Relaxed point defects in Ba2TiHfO6 (Fm-3m)

Each is one defect in a periodic cell, named by the atoms that it adds and removes. Nearby atoms may have rearranged, and its site needn't be the most stable one. Unless it was free, the lattice is the bulk crystal's, which may come from another functional.

O in place of one Hf atom (Ba12Hf5O37Ti6, charge -2), loosely relaxed in r2SCAN:
60
Lattice="8.1642 4.0821 -4.0821 4.0821 -8.1642 -4.0821 -4.0821 -4.0821 -8.1642" pbc="T T T"
Ti 8.176 -8.146 -16.286
Ba 6.134 -6.149 -14.264
O 2.039 -8.177 -12.326
Ti 4.055 -8.184 -12.261
O 6.09 -8.151 -12.288
O 4.037 -6.117 -12.337
O 8.095 -6.06 -12.197
Hf 4.103 -4.074 -12.247
O 6.094 -4.056 -12.245
Ti 8.168 -4.094 -12.217
O 4.061 -1.986 -12.206
O 4.033 -8.122 -10.488
O -0.063 -4.092 -10.273
Ba 2.1 -10.094 -10.154
O -0.057 -8.121 -10.162
O 8.112 -4.061 -10.227
O 4.047 -4.045 -10.188
Ba 2.051 -2.016 -10.18
Ba 6.104 -2.038 -10.195
O 4.099 0.043 -10.164
Ba 2.154 -6.258 -10.076
Ba 5.99 -6.229 -10.143
O 1.8 -8.167 -8.15
O 8.046 -6.213 -8.166
O -0.052 -6.128 -8.151
O 4.094 -5.881 -8.151
Hf 8.144 -4.157 -8.167
Hf -0.013 -4.079 -8.166
Ti 4.08 -4.095 -8.163
O 2.05 -4.039 -8.194
O 6.069 -4.009 -8.168
O -0.021 -2.006 -8.231
O 4.103 -2.001 -8.156
O 8.165 -1.977 -8.164
Ti 8.213 -0.127 -8.177
O -2.081 -4.063 -8.107
O 10.19 -4.109 -8.083
Hf 4.1 0.034 -8.142
O 6.22 0.109 -8.143
Ba 2.126 -6.215 -6.215
Ba 6.009 -6.217 -6.182
O 4.036 -4.032 -6.151
Ba 2.048 -2.04 -6.202
O 8.158 0.087 -6.204
Ba 6.257 2.187 -6.227
O 0.006 -4.061 -6.063
O 8.113 -4.067 -6.147
Ba 6.113 -2.073 -6.134
O 4.062 0.008 -6.026
O 3.997 -8.029 -5.804
O 0.144 -1.988 -4.343
O 1.95 -0.197 -4.263
O 1.983 -4.08 -4.075
Hf 4.078 -4.091 -4.069
O 4.119 -1.983 -4.06
Ti 4.226 -0.054 -4.073
O 6.056 0.036 -4.08
O 4.064 -6.118 -3.975
O 0.625 -0.694 -3.768
Ba 2.06 -2.043 -1.998

O in place of one Hf atom (Ba12Hf5O37Ti6, charge -4), loosely relaxed in r2SCAN:
60
Lattice="8.1642 4.0821 -4.0821 4.0821 -8.1642 -4.0821 -4.0821 -4.0821 -8.1642" pbc="T T T"
Ba 6.105 -6.158 -14.312
O 2.105 -8.189 -12.279
Ti 4.088 -8.213 -12.27
O 6.133 -8.141 -12.338
O 4.078 -6.15 -12.293
O 6.114 -4.095 -12.307
Ti 7.99 -4.113 -12.262
O 8.179 -6.042 -12.236
Hf 4.041 -4.097 -12.249
O 4.116 -1.999 -12.219
O 4.219 -8.181 -10.499
Ba 2.118 -10.275 -10.274
O 0.065 -4.095 -10.245
O 4.106 -4.055 -10.169
O 7.957 -4.133 -10.234
Ba 2.051 -2.049 -10.214
Ba 6.118 -2.05 -10.198
O 4.122 0.024 -10.209
O 0.066 -8.169 -10.119
Ba 6.027 -6.243 -10.089
Ba 2.229 -6.324 -10.032
O 2.573 -8.613 -8.487
O 8.204 -6.166 -8.164
O -0.199 -6.14 -8.193
O -2.059 -4.056 -8.156
Hf 0.025 -4.132 -8.193
O 2.084 -4.073 -8.154
Hf 8.161 -4.103 -8.194
O 10.246 -4.089 -8.164
O 8.219 -2.053 -8.187
O 0.02 -2.028 -8.236
O 4.075 -2.026 -8.157
Hf 4.095 0 -8.158
O 6.192 -0.022 -8.189
O 4.119 -5.881 -8.129
Ti 4.093 -4.091 -8.142
O 6.078 -4.021 -8.101
O 1.674 -7.698 -7.825
Ba 6.275 2.203 -6.291
Ba 6.05 -6.231 -6.231
O 8.15 -0.036 -6.163
O 0.049 -4.145 -6.109
O 8.18 -4.086 -6.144
O 4.076 -4.023 -6.117
Ba 6.133 -2.042 -6.125
O 4.141 0.01 -6.095
Ba 2.153 -6.043 -6.029
Ba 1.97 -1.955 -6.03
O 4.109 -8.132 -5.895
Ti 0.012 -4.078 -4.081
O 0.144 -2.317 -4.111
O 4.171 -2.014 -4.051
O 2.301 -0.012 -4.086
Ti 4.107 0.002 -4.078
O 6.13 0.03 -4.086
O 4.118 -6.14 -4.027
O 2.076 -4.137 -4.012
Hf 4.117 -4.059 -4.049
Ba 1.953 -1.932 -2.156
Ti 0.029 -0.004 -0.024

O in place of one Hf atom (Ba12Hf5O37Ti6, charge -6), loosely relaxed in r2SCAN:
60
Lattice="8.1642 4.0821 -4.0821 4.0821 -8.1642 -4.0821 -4.0821 -4.0821 -8.1642" pbc="T T T"
Ti 8.125 -8.122 -16.203
Ba 6.072 -6.133 -14.219
O 5.942 -8.182 -12.445
O 4.011 -6.162 -12.251
O 1.978 -8.162 -12.221
Ti 4.056 -8.202 -12.194
O 8.058 -6.082 -12.181
Hf 3.962 -4.062 -12.239
O 6.037 -4.104 -12.172
Ti 8.06 -4.065 -12.197
O 4.013 -1.994 -12.185
O 3.993 -8.172 -10.405
O 8.069 -4.034 -10.217
Ba 1.952 -2.06 -10.173
Ba 2.02 -10.11 -10.066
O -0.143 -8.106 -10.143
Ba 2.003 -6.179 -10.122
Ba 5.809 -6.111 -10.052
O -0.007 -4.116 -10.11
O 4.006 -3.98 -10.097
Ba 6.011 -2.03 -10.149
O 4.012 -0.002 -10.132
O 6.156 -0.051 -8.361
O 8.196 -6.171 -8.279
O 1.717 -8.138 -8.163
Ti 8.05 -0.029 -8.155
O -0.138 -6.166 -8.126
O 3.943 -5.883 -8.138
Hf -0.085 -4.101 -8.147
Ti 3.972 -4.076 -8.107
O 6.017 -4.081 -8.143
Hf 8.104 -4.121 -8.148
O 10.18 -4.058 -8.089
O 2.001 -4.02 -8.082
O 8.126 -2.077 -8.094
O -0.124 -2.036 -8.117
O -2.139 -4.076 -8.013
O 4.025 -2.03 -8.023
Hf 4.034 0.012 -7.874
Ba 2.07 -6.201 -6.168
Ba 6.011 -6.246 -6.199
Ba 6.276 2.308 -6.229
O 0.003 -4.226 -6.052
O 8.028 -4.201 -6.127
O 4.01 -4.12 -6.108
Ba 6.137 -2.186 -6.09
O 2.97 -0.014 -6.133
O 8.103 -0.035 -6.122
O 5.16 0.101 -6.11
Ba 1.773 -2.094 -5.987
O 4.07 -8.078 -5.791
Ti 4.034 0.019 -4.423
O 4.042 -2.001 -4.176
O 1.962 -4.15 -4.055
Hf 4.012 -4.07 -4.051
O -0.054 -2.289 -4.068
O 4.042 -6.138 -3.928
O 6.07 -0.062 -3.813
O 2.254 0.043 -3.847
Ba 1.911 -1.885 -2.153

O in place of one Hf atom (Ba12Hf5O37Ti6, charge -1, atomic moments summing to 0.9 μB), loosely relaxed in r2SCAN:
60
Lattice="8.1642 4.0821 -4.0821 4.0821 -8.1642 -4.0821 -4.0821 -4.0821 -8.1642" pbc="T T T"
Ba 6.147 -6.16 -14.264
O 2.03 -8.152 -12.307
Ti 4.069 -8.189 -12.269
O 6.095 -8.159 -12.297
O 4.047 -6.133 -12.327
O 8.107 -6.07 -12.209
Hf 4.126 -4.084 -12.248
O 6.109 -4.077 -12.242
Ti 8.186 -4.1 -12.223
O 4.066 -2.006 -12.194
Ti 4.095 0 -12.228
O 4.067 -8.163 -10.486
O -0.067 -4.096 -10.282
Ba 2.08 -10.116 -10.176
O -0.056 -8.133 -10.166
Ba 6.025 -6.194 -10.178
O 4.053 -4.059 -10.189
O 8.116 -4.086 -10.23
Ba 6.096 -2.052 -10.213
Ba 2.073 -2.016 -10.168
O 4.111 0.032 -10.173
Ba 2.16 -6.267 -10.075
O 4.509 -8.577 -8.174
O 1.816 -8.185 -8.159
O 8.062 -6.234 -8.161
O 4.105 -5.893 -8.155
Hf 8.147 -4.188 -8.172
Hf -0.012 -4.079 -8.163
Ti 4.085 -4.107 -8.162
O 2.052 -4.033 -8.181
O 6.08 -4.022 -8.169
O -0.023 -2.008 -8.246
O 8.171 -2.018 -8.189
Ti 8.199 -0.216 -8.181
O -0.038 -6.13 -8.131
O -2.076 -4.059 -8.086
O 10.206 -4.111 -8.117
O 4.112 -2.006 -8.14
Hf 4.093 0.029 -8.147
O 6.232 0.108 -8.14
Ba 2.16 -6.252 -6.237
Ba 2.054 -2.043 -6.19
O 8.164 0.076 -6.221
Ba 6.216 2.158 -6.196
Ba 6.031 -6.176 -6.142
O 8.128 -4.077 -6.149
O 4.034 -4.035 -6.149
Ba 6.113 -2.095 -6.13
O 0.009 -4.005 -6.038
O 4.023 0.005 -6.006
O 4.094 -8.149 -5.848
Hf 4.062 -4.081 -4.067
O 1.948 -4.04 -4.087
O 4.057 -1.958 -4.072
O 0.167 -1.756 -4.082
O 1.771 -0.154 -4.078
Ti 4.287 -0.046 -4.068
O 6.08 0.013 -4.09
O 4.046 -6.127 -4.023
Ba 2.062 -2.046 -1.974

O in place of one Hf atom (Ba12Hf5O37Ti6, charge -3, atomic moments summing to 0.9 μB), loosely relaxed in r2SCAN:
60
Lattice="8.1642 4.0821 -4.0821 4.0821 -8.1642 -4.0821 -4.0821 -4.0821 -8.1642" pbc="T T T"
Ba 6.103 -6.158 -14.308
O 2.087 -8.186 -12.306
Ti 4.062 -8.196 -12.267
O 6.113 -8.121 -12.29
O 4.071 -6.153 -12.279
O 6.141 -4.117 -12.277
Ti 7.982 -4.094 -12.253
O 8.249 -6.021 -12.247
Hf 4.045 -4.096 -12.249
O 4.109 -2.017 -12.221
O 4.106 -8.178 -10.481
Ba 2.096 -10.255 -10.253
O 8.104 -4.103 -10.275
Ba 2.131 -6.172 -10.157
O 0.061 -4.103 -10.241
O 4.094 -4.054 -10.177
Ba 2.051 -2.027 -10.192
Ba 6.106 -2.031 -10.188
O 4.11 0.022 -10.201
O 0.076 -8.157 -10.12
Ba 5.994 -6.254 -10.081
O 2.91 -8.514 -8.435
O -0.064 -6.183 -8.178
O 8.21 -6.164 -8.175
Hf 0.018 -4.114 -8.182
Hf 8.161 -4.096 -8.18
O 2.075 -4.045 -8.16
O 6.088 -4.043 -8.164
O 8.206 -2.054 -8.186
O -0.002 -2.03 -8.231
Hf 4.086 0.003 -8.159
O 6.183 -0.038 -8.171
O 4.075 -5.872 -8.147
O -2.052 -4.088 -8.141
Ti 4.071 -4.092 -8.14
O 10.249 -4.098 -8.14
O 4.074 -2.018 -8.148
O 1.862 -7.834 -7.931
Ba 6.021 -6.216 -6.221
O 8.162 -0.042 -6.152
Ba 6.205 2.09 -6.176
Ba 2.127 -6.076 -6.066
O 0.037 -4.14 -6.103
O 8.166 -4.098 -6.142
O 4.065 -4.024 -6.129
Ba 6.13 -2.058 -6.137
O 4.142 0.022 -6.088
Ba 1.946 -1.95 -6.045
O 4.081 -8.156 -5.887
Ti 0.003 -4.085 -4.083
Hf 4.109 -4.066 -4.06
O 0.08 -2.317 -4.081
O 4.152 -2.011 -4.062
O 2.283 -0.007 -4.085
Ti 4.079 0.003 -4.085
O 6.132 0.016 -4.083
O 4.11 -6.147 -4.029
O 2.059 -4.128 -4.033
Ba 1.933 -1.926 -2.156
Ti 0.007 -0.008 -0.027

O in place of one Hf atom (Ba12Hf5O37Ti6, charge -5, atomic moments summing to 0.9 μB), loosely relaxed in r2SCAN:
60
Lattice="8.1642 4.0821 -4.0821 4.0821 -8.1642 -4.0821 -4.0821 -4.0821 -8.1642" pbc="T T T"
Ti 8.123 -8.123 -16.238
Ba 6.056 -6.126 -14.234
O 5.969 -8.18 -12.41
O 1.985 -8.167 -12.219
Ti 4.056 -8.198 -12.193
O 4.01 -6.167 -12.25
O 8.058 -6.085 -12.195
Hf 3.965 -4.07 -12.229
O 6.03 -4.103 -12.198
Ti 8.064 -4.071 -12.209
O 4.011 -1.995 -12.195
O 4.036 -8.181 -10.401
O -0.015 -4.107 -10.156
O 8.058 -4.056 -10.222
Ba 1.962 -2.048 -10.174
Ba 6.035 -2.047 -10.166
Ba 2.036 -10.098 -10.079
O -0.141 -8.117 -10.143
Ba 2.034 -6.202 -10.107
Ba 5.838 -6.097 -10.069
O 4.022 -3.987 -10.101
O 4.01 -0.008 -10.131
O 6.136 -0.048 -8.344
O 1.719 -8.135 -8.16
O 8.171 -6.177 -8.234
Hf -0.081 -4.1 -8.162
Hf 8.105 -4.111 -8.151
Ti 8.051 -0.025 -8.16
O -0.14 -6.161 -8.141
O 3.965 -5.884 -8.133
Ti 3.974 -4.081 -8.115
O 6.018 -4.076 -8.131
O 10.179 -4.067 -8.099
O 1.999 -4.024 -8.099
O 8.118 -2.069 -8.111
O -0.106 -2.034 -8.138
O -2.14 -4.074 -8.033
O 4.023 -2.028 -8.033
Hf 4.03 0.011 -8.004
Ba 6.261 2.316 -6.251
Ba 2.055 -6.195 -6.176
Ba 5.991 -6.221 -6.18
O -0.005 -4.192 -6.066
O 8.044 -4.172 -6.121
O 4.001 -4.102 -6.104
Ba 6.124 -2.192 -6.088
O 3.136 -0.005 -6.099
O 8.039 -0.033 -6.121
O 5.041 0.097 -6.081
Ba 1.796 -2.083 -5.988
O 4.057 -8.086 -5.807
Ti 4.019 0.011 -4.225
O -0.053 -2.29 -4.068
O 4.043 -2.003 -4.141
O 1.948 -4.145 -4.05
Hf 4.008 -4.075 -4.043
O 4.035 -6.143 -3.939
O 6.066 -0.057 -3.803
O 2.229 0.023 -3.822
Ba 1.898 -1.932 -2.127

O in place of one Ti atom (Ba12Hf6O37Ti5, charge -2), loosely relaxed in r2SCAN:
60
Lattice="8.1642 4.0821 -4.0821 4.0821 -8.1642 -4.0821 -4.0821 -4.0821 -8.1642" pbc="T T T"
Ba 6.238 -6.22 -14.397
Ti 4.071 -8.23 -12.287
O 4.094 -6.168 -12.263
Hf 4.098 -4.205 -12.281
O 6.16 -4.031 -12.269
O 4.224 -1.972 -12.288
O 2.099 -8.111 -12.219
O 6.044 -8.139 -12.196
O 8.136 -6.049 -12.209
Ba 1.906 -10.346 -10.342
O 4.056 -8.163 -10.275
O 0.078 -4.061 -10.253
O 8.101 -4.068 -10.252
Ba 2.085 -1.968 -10.252
Ba 2.043 -6.113 -10.196
Ba 6.109 -6.119 -10.193
O 4.098 -4.035 -10.209
Ba 6.088 -1.934 -10.247
O 0.002 -8.11 -10.132
O 4.064 -0.037 -10.058
Hf 4.054 -8.203 -8.259
Ti -0.006 -8.152 -8.171
O 1.989 -8.196 -8.163
O 4.071 -6.103 -8.167
O -1.859 -4.102 -8.17
Hf 0.055 -4.111 -8.152
O 2.167 -4.074 -8.178
O 6.008 -4.074 -8.155
Hf 8.066 -4.078 -8.169
O 0.062 -1.98 -8.164
O 0.091 -6.187 -8.147
O 8.082 -6.154 -8.141
Ti 4.067 -4.06 -8.132
O 10.006 -4.066 -8.08
O 4.074 -2.087 -8.103
O 8.107 -1.97 -8.146
Hf 4.065 0.002 -8.144
O 6.174 0.022 -8.121
O 4.18 -8.262 -6.222
O 4.077 -4.032 -6.168
O 8.179 0.03 -6.166
Ba 6.057 2.04 -6.169
O 0.078 -4.102 -6.054
Ba 2.047 -2.041 -6.115
Ba 6.104 -2.026 -6.126
Ba 2.131 -6.222 -6.008
Ba 6.021 -6.237 -6.007
O 8.075 -4.09 -6.046
O 4.09 0.029 -6.005
O 7.757 3.27 -4.61
O 4.067 -5.966 -4.092
Ti 0.012 -4.072 -4.087
O 1.983 -4.016 -4.053
Hf 4.082 -4.048 -4.065
O -0.032 -2.098 -4.147
O 4.111 -1.907 -4.063
O 2.078 -0.015 -4.103
Ti 4.069 0.036 -4.062
O 6.124 0.076 -4.104
Ba 2.074 -1.989 -2.032

O in place of one Ti atom (Ba12Hf6O37Ti5, charge -4), loosely relaxed in r2SCAN:
60
Lattice="8.1642 4.0821 -4.0821 4.0821 -8.1642 -4.0821 -4.0821 -4.0821 -8.1642" pbc="T T T"
Ba 6.249 -6.215 -14.37
Ti 4.071 -8.191 -12.271
O 4.124 -6.224 -12.27
Hf 4.098 -4.171 -12.278
O 6.209 -4.159 -12.271
O 4.337 -2.244 -12.298
O 6.09 -8.154 -12.2
O 2.09 -8.092 -12.235
O 8.184 -6.042 -12.178
Ti 8.147 -4.082 -12.243
Ba 1.927 -10.317 -10.328
O 4.084 -8.146 -10.326
O 0.075 -4.064 -10.265
O 8.103 -4.064 -10.26
Ba 6.023 -1.91 -10.311
Ba 2.038 -6.131 -10.208
Ba 6.122 -6.122 -10.218
O 4.103 -4.121 -10.174
Ba 2.104 -1.963 -10.222
O -0.011 -8.096 -10.146
O 4.153 0.074 -10.011
O 1.99 -8.172 -8.224
Hf 4.056 -8.197 -8.231
O 0.068 -6.174 -8.162
O 4.077 -6.058 -8.233
O 8.149 -6.139 -8.165
O -1.85 -4.064 -8.175
Hf 0.061 -4.101 -8.154
O 2.161 -4.055 -8.186
Ti 4.078 -4.1 -8.177
O 6.008 -4.066 -8.157
Hf 8.058 -4.086 -8.172
O 0.058 -1.979 -8.155
O 8.055 -1.964 -8.184
Ti 8.164 -0.032 -8.171
O 9.977 -3.821 -8.137
O 4.097 -2.067 -8.122
Hf 4.099 0.014 -8.117
O 6.203 0.031 -8.11
O 4.145 -8.121 -6.338
O 4.071 -4.035 -6.173
O 8.192 -0.074 -6.199
O 0.078 -4.09 -6.076
O 8.078 -4.088 -6.067
Ba 2.049 -2.05 -6.122
Ba 6.11 -2.043 -6.131
Ba 6.206 2.101 -6.134
Ba 5.993 -6.261 -5.99
Ba 2.16 -6.241 -6.03
O 4.141 0.04 -6.011
O 0.003 -2.095 -4.16
O 2.12 0.018 -4.171
O 4.098 -5.939 -4.077
O 1.985 -4.031 -4.071
Hf 4.061 -4.032 -4.065
O 4.095 -1.912 -4.085
Ti 4.081 0.03 -4.072
O 6.126 -0.012 -4.095
O 7.18 3.091 -4.092
Ba 1.955 -1.921 -1.976

O in place of one Ti atom (Ba12Hf6O37Ti5, charge -1, atomic moments summing to 0.9 μB), loosely relaxed in r2SCAN:
60
Lattice="8.1642 4.0821 -4.0821 4.0821 -8.1642 -4.0821 -4.0821 -4.0821 -8.1642" pbc="T T T"
Ba 6.247 -6.25 -14.436
O 4.081 -1.856 -12.476
Ti 4.076 -8.236 -12.322
O 4.1 -6.154 -12.255
Hf 4.107 -4.215 -12.283
O 6.149 -4.007 -12.283
O 2.116 -8.108 -12.229
O 6.035 -8.149 -12.196
O 8.121 -6.056 -12.212
Ti 8.156 -4.081 -12.244
Ba 1.905 -10.349 -10.335
O 8.059 -4.073 -10.267
Ba 2.095 -1.965 -10.287
Ba 6.07 -1.947 -10.258
O 4.053 -8.172 -10.239
Ba 2.051 -6.111 -10.198
Ba 6.103 -6.118 -10.193
O 0.09 -4.065 -10.247
O 4.091 -4.023 -10.219
O 0.028 -8.13 -10.133
O 4.066 -0.053 -10.064
Hf 4.045 -8.206 -8.302
O 0.095 -6.187 -8.154
O -1.859 -4.12 -8.2
Hf 0.075 -4.108 -8.155
O 2.156 -4.079 -8.17
O 5.999 -4.094 -8.159
Hf 8.078 -4.075 -8.19
O 10.009 -4.115 -8.198
O 0.047 -1.974 -8.17
O 8.092 -1.977 -8.162
Ti 8.157 0.006 -8.153
O 2.001 -8.205 -8.089
O 8.06 -6.166 -8.145
O 4.061 -6.141 -8.103
Ti 4.078 -4.043 -8.121
O 4.07 -2.095 -8.105
Hf 4.057 0.005 -8.139
O 6.16 0.025 -8.114
O 4.081 -4.024 -6.172
O 8.175 0.001 -6.169
O 0.054 -4.083 -6.056
O 8.1 -4.087 -6.058
Ba 2.047 -2.048 -6.109
Ba 6.101 -2.026 -6.136
Ba 6.024 2.023 -6.139
Ba 2.076 -6.176 -6.023
Ba 6.056 -6.203 -6.043
O 4.044 0.018 -5.994
O 4.067 -8.393 -5.945
O 8.156 3.598 -4.566
O 4.087 -5.982 -4.134
Hf 4.094 -4.059 -4.072
O 1.988 -4.032 -4.059
O -0.024 -2.092 -4.083
O 4.104 -1.913 -4.063
O 6.119 0.072 -4.111
O 2.032 -0.029 -4.006
Ti 4.077 0.033 -4.048
Ba 2.124 -2.062 -2.055

O in place of one Ti atom (Ba12Hf6O37Ti5, charge -3, atomic moments summing to 0.9 μB), loosely relaxed in r2SCAN:
60
Lattice="8.1642 4.0821 -4.0821 4.0821 -8.1642 -4.0821 -4.0821 -4.0821 -8.1642" pbc="T T T"
Ba 6.249 -6.234 -14.419
Ti 4.05 -8.182 -12.253
O 4.091 -6.134 -12.284
Hf 4.102 -4.151 -12.274
O 6.181 -4.139 -12.285
O 2.082 -8.078 -12.248
O 6.055 -8.126 -12.205
O 8.152 -6.04 -12.237
O 4.765 -1.974 -12.249
Ba 1.904 -10.317 -10.327
O 4.048 -8.11 -10.34
O 0.048 -4.056 -10.252
O 8.096 -4.05 -10.263
O -0.02 -8.071 -10.161
Ba 2.036 -6.09 -10.203
Ba 6.113 -6.099 -10.203
O 4.092 -4.004 -10.211
Ba 2.013 -1.947 -10.142
Ba 6.149 -1.938 -10.119
O 4.081 -0.033 -10.064
O 1.961 -8.155 -8.235
Hf 4.047 -8.156 -8.224
Ti -0.03 -8.129 -8.193
O 0.041 -6.169 -8.155
O 4.06 -6.044 -8.234
O 6.005 -4.061 -8.164
O 10.032 -4.058 -8.169
O -1.88 -4.045 -8.161
O 2.141 -4.047 -8.184
O 8.104 -6.151 -8.144
Hf 0.04 -4.102 -8.142
Ti 4.074 -4.06 -8.146
Hf 8.111 -4.076 -8.147
O 4.075 -2.066 -8.085
O 0.02 -1.964 -8.143
O 8.131 -1.949 -8.112
Hf 4.074 0.03 -8.149
O 6.182 0.036 -8.117
O 4.063 -8.196 -6.303
O 4.066 -4.036 -6.179
O 8.175 0.103 -6.162
Ba 6.09 2.156 -6.21
O 0.069 -4.107 -6.057
O 8.094 -4.074 -6.06
Ba 2.034 -2.02 -6.128
Ba 6.114 -2.013 -6.132
Ba 5.979 -6.253 -6.01
Ba 2.159 -6.24 -5.997
O 4.094 0.064 -6.023
O -0.026 -2.079 -4.203
O 4.076 -5.948 -4.08
Ti 0.015 -4.038 -4.077
O 1.977 -3.999 -4.064
Hf 4.072 -4.024 -4.081
O 4.078 -1.903 -4.106
O 2.077 0.021 -4.15
O 6.082 -0.036 -4.104
Ti 4.097 0.062 -4.092
O 7.506 2.117 -4.095
Ba 2.063 -1.917 -2.129

Ba in place of one O atom (Ba13Hf6O35Ti6, charge +4), loosely relaxed in r2SCAN:
60
Lattice="8.1642 4.0821 -4.0821 4.0821 -8.1642 -4.0821 -4.0821 -4.0821 -8.1642" pbc="T T T"
Ba 6.058 -6.048 -14.218
O 6.085 -8.185 -12.273
O 4.129 -6.137 -12.251
O 8.091 -6.03 -12.262
O 6.145 -3.782 -12.282
O 2.124 -8.164 -12.246
Ti 4.093 -8.121 -12.243
Hf 4.074 -4.033 -12.218
O 3.9 -1.937 -12.241
O 4.161 -0.015 -10.357
O -0.009 -8.184 -10.191
O 4.099 -8.144 -10.233
Ba 2.059 -6.163 -10.242
Ba 6.12 -6.16 -10.23
O 8.118 -4.089 -10.226
Ba 2.09 -2.022 -10.2
Ba 2.056 -10.105 -10.117
O -0.101 -4.109 -10.14
O 4.137 -4.099 -10.146
Ba 6.09 -2.296 -9.76
Hf 4.09 -8.181 -8.163
Ti -0.017 -8.125 -8.157
O 0.105 -6.094 -8.182
Ba -2.102 -4.907 -8.211
Hf 0.431 -3.956 -8.169
Ti 11.809 -3.935 -8.164
Ti 8.069 -0.07 -8.192
Hf 4.062 0.009 -8.169
O 6.153 0.029 -8.187
O 1.994 -8.167 -8.135
O 8.204 -6.186 -8.122
O 4.079 -6.093 -8.128
Ti 4.166 -4.191 -8.095
O 6.081 -4.178 -8.075
Hf 8.09 -4.154 -8.111
O 2.281 -3.991 -8.149
O 10.085 -3.894 -8.148
O 4.131 -2.051 -8.11
O -0.039 -2.022 -8.146
O 8.087 -2.007 -8.134
Ba 1.967 -6.118 -6.155
Ba 6.176 -6.109 -6.16
O -0.166 -4.141 -6.21
O 4.138 -4.137 -6.176
O 8.147 0.008 -6.211
Ba 6.089 2.011 -6.176
O 8.173 -4.099 -6.055
Ba 2.112 -1.971 -6.12
Ba 6.126 -2.009 -6.051
O 4.088 0.032 -6.069
O 4.148 -8.199 -5.974
O 2.013 -4.205 -4.214
O 4.223 -6.244 -4.098
Hf 4.154 -4.134 -4.126
O 0 -2.106 -4.148
O 4.107 -2.035 -4.131
O 2.098 -0.013 -4.069
Ti 4.105 -0.001 -4.1
O 6.056 -0.013 -4.027
Ba 2.047 -2.344 -2.556

Ba in place of one Hf atom (Ba13Hf5O36Ti6, charge -2), relaxed in r2SCAN:
60
Lattice="8.1642 4.0821 -4.0821 4.0821 -8.1642 -4.0821 -4.0821 -4.0821 -8.1642" pbc="T T T"
Ba 6.116 -6.131 -14.292
O 2.062 -8.184 -12.307
Ti 4.078 -8.168 -12.324
O 6.081 -8.181 -12.304
O 4.077 -6.159 -12.29
Ti 8.08 -4.069 -12.25
O 8.065 -6.087 -12.226
Hf 4.081 -4.083 -12.244
O 6.106 -4.083 -12.236
O 4.085 -2.003 -12.206
Ti 4.083 -0.002 -12.158
O 4.065 -8.184 -10.536
Ba 2.037 -10.212 -10.211
O -0.096 -8.132 -10.175
Ba 2.039 -6.124 -10.206
Ba 6.114 -6.12 -10.208
O 0.078 -4.106 -10.232
O 8.097 -4.094 -10.245
O 4.074 -4.034 -10.167
Ba 2.045 -2.035 -10.193
Ba 6.116 -2.032 -10.195
O 4.117 0.018 -10.181
O 1.702 -8.21 -8.192
Ba 4.083 -8.163 -8.155
O -0.063 -6.156 -8.181
O 8.245 -6.164 -8.178
Hf 0 -4.08 -8.159
Hf 8.165 -4.105 -8.181
Ti 4.08 -3.999 -8.16
O 6.082 -4.034 -8.16
O 8.189 -2.063 -8.181
O -0.035 -2.02 -8.238
O 6.16 -0.051 -8.166
Ti 8.163 -0.082 -8.163
O 4.038 -5.786 -8.138
O -2.067 -4.073 -8.106
O 10.24 -4.074 -8.091
O 2.06 -4.003 -8.137
O 4.052 -2.021 -8.143
Hf 4.079 0.023 -8.139
O 8.171 -0.044 -6.158
Ba 2.038 -6.11 -6.111
Ba 6.122 -6.115 -6.108
O 0.015 -4.161 -6.101
O 8.123 -4.103 -6.14
O 4.061 -4.005 -6.142
Ba 2.044 -2.053 -6.125
Ba 6.127 -2.051 -6.126
O 4.162 0.013 -6.08
Ba 6.127 2.036 -6.117
O 4.075 -8.114 -5.781
O 2.016 -4.161 -4.11
Hf 4.08 -4.085 -4.079
O 0.033 -2.377 -4.108
O 4.157 -2.012 -4.056
O 2.377 0.004 -4.087
Ti 4.165 -0.011 -4.069
O 6.138 0.002 -4.086
O 4.113 -6.143 -3.991
Ba 2.044 -2.045 -2.036

Ba in place of one Hf atom (Ba13Hf5O36Ti6, charge -1, atomic moments summing to 0.9 μB), loosely relaxed in r2SCAN:
60
Lattice="8.1642 4.0821 -4.0821 4.0821 -8.1642 -4.0821 -4.0821 -4.0821 -8.1642" pbc="T T T"
Ba 6.119 -6.141 -14.291
O 2.064 -8.181 -12.309
Ti 4.089 -8.16 -12.333
O 6.082 -8.174 -12.296
O 4.08 -6.155 -12.295
O 8.07 -6.079 -12.217
Hf 4.081 -4.084 -12.243
O 6.119 -4.075 -12.239
Ti 8.077 -4.076 -12.245
O 4.08 -2.007 -12.202
Ti 4.075 -0.009 -12.15
O 4.052 -8.187 -10.54
O 8.103 -4.102 -10.25
Ba 2.042 -10.215 -10.208
O -0.085 -8.132 -10.167
Ba 2.055 -6.123 -10.202
Ba 6.092 -6.121 -10.205
O 0.068 -4.107 -10.24
O 4.076 -4.028 -10.171
Ba 2.045 -2.026 -10.191
Ba 6.114 -2.03 -10.19
O 4.116 0.02 -10.178
O 1.729 -8.206 -8.203
Ba 4.081 -8.162 -8.155
O -0.053 -6.163 -8.183
O 8.239 -6.171 -8.186
Hf -0.001 -4.081 -8.158
Hf 8.164 -4.106 -8.181
Ti 4.089 -3.99 -8.166
O 6.081 -4.04 -8.167
O 8.187 -2.065 -8.184
O -0.036 -2.02 -8.24
Ti 8.153 -0.09 -8.155
O 6.161 -0.043 -8.158
O 4.022 -5.783 -8.14
O -2.069 -4.074 -8.1
O 10.239 -4.079 -8.099
O 2.062 -3.998 -8.141
O 4.055 -2.017 -8.14
Hf 4.079 0.023 -8.14
O 8.169 -0.051 -6.154
Ba 2.046 -6.115 -6.115
Ba 6.115 -6.116 -6.114
O 0.016 -4.163 -6.099
O 8.124 -4.105 -6.143
O 4.062 -4.004 -6.142
Ba 2.037 -2.051 -6.127
Ba 6.126 -2.054 -6.131
O 4.156 0.022 -6.074
Ba 6.148 2.04 -6.119
O 4.088 -8.112 -5.779
O 2.015 -4.166 -4.105
Hf 4.081 -4.088 -4.082
O 0.052 -2.379 -4.107
O 4.146 -2.005 -4.054
O 2.35 -0.007 -4.08
Ti 4.166 -0.005 -4.074
O 6.124 -0.002 -4.081
O 4.114 -6.143 -3.989
Ba 2.027 -2.04 -2.036
